Relaxed structures: InP/AlAs0.6875Sb0.3125 on InP(001)

Each layer is strained to the substrate's lattice, and an alloy is one quasirandom cell.

A superlattice of the two layers (Al24As18In24P24Sb6), relaxed in r2SCAN:
96
Lattice="8.3226 0 0 0 8.3226 0 0 0 34.9208" pbc="T T T"
In 4.162 8.307 0.649
In 0.022 4.161 0.729
In 4.137 4.174 0.706
In 8.321 8.318 0.671
P 6.235 8.317 2.149
P 2.086 4.165 2.212
P 6.235 4.165 2.17
P 2.086 8.316 2.15
In 6.236 2.075 3.643
In 2.085 2.063 3.657
In 6.239 6.245 3.652
In 2.082 6.257 3.667
P 4.164 2.075 5.138
P 8.319 2.075 5.128
P 4.164 6.246 5.142
P 8.319 6.247 5.138
In 4.163 0 6.625
In 8.321 0.002 6.62
In 0 4.158 6.613
In 4.161 4.16 6.618
P 2.079 0.001 8.103
P 6.243 0.001 8.102
P 2.079 4.16 8.102
P 6.243 4.16 8.1
In 2.08 2.08 9.588
In 6.242 2.078 9.582
In 2.08 6.242 9.586
In 6.243 6.244 9.581
P 4.165 2.075 11.068
P 8.319 2.075 11.067
P 4.165 6.248 11.066
P 8.319 6.247 11.068
In 4.175 4.162 12.538
In 8.309 4.161 12.538
In 4.163 0 12.561
In 8.322 0.001 12.561
P 2.08 0 14.046
P 2.08 4.162 13.989
P 6.242 4.162 14.04
P 6.243 0.001 14.053
In 2.082 2.111 15.492
In 6.241 2.086 15.533
In 2.079 6.211 15.493
In 6.244 6.238 15.533
P 0.02 2.105 17.02
P 4.142 2.104 17.017
P 0.02 6.22 17.017
P 4.142 6.219 17.012
Al 0.089 0 18.214
Al 4.072 8.321 18.207
Al 0.01 4.164 18.31
Al 4.152 4.164 18.304
As 2.085 4.167 19.693
As 6.238 4.167 19.691
As 2.085 8.319 19.654
Sb 6.237 8.318 19.692
Al 2.083 2.066 21.038
Al 2.09 6.258 21.057
Al 6.239 2.18 21.154
Al 6.233 6.143 21.173
As 0.037 2.079 22.458
As 4.123 2.08 22.468
As 0.037 6.246 22.469
As 4.124 6.245 22.515
Al 4.046 4.138 23.842
Al 0.109 4.159 23.801
Al 0.011 0.005 23.857
Al 4.152 0.028 23.893
As 2.062 0.023 25.273
As 6.264 0.034 25.263
As 2.057 4.135 25.28
Sb 6.258 4.144 25.292
Al 2.073 6.231 26.602
Al 1.991 2.088 26.7
Al 6.246 6.365 26.716
Al 6.352 1.975 26.812
As 0.049 2.079 28.253
Sb 4.132 2.075 28.251
Sb 0.039 6.245 28.258
Sb 4.119 6.24 28.255
Al 0.13 0.103 29.734
Al 4.016 0.001 29.836
Al 0.009 4.062 29.775
Al 4.161 4.15 29.871
Sb 6.262 0.013 31.216
As 2.059 4.138 31.218
As 6.268 4.134 31.212
As 2.044 0.019 31.29
Al 2.052 6.217 32.614
Al 2.075 2.102 32.654
Al 6.243 2.175 32.714
Al 6.267 6.135 32.672
As 0.013 2.107 34.029
As 4.144 2.107 34.019
As 0.014 6.21 34.02
As 4.146 6.212 33.966
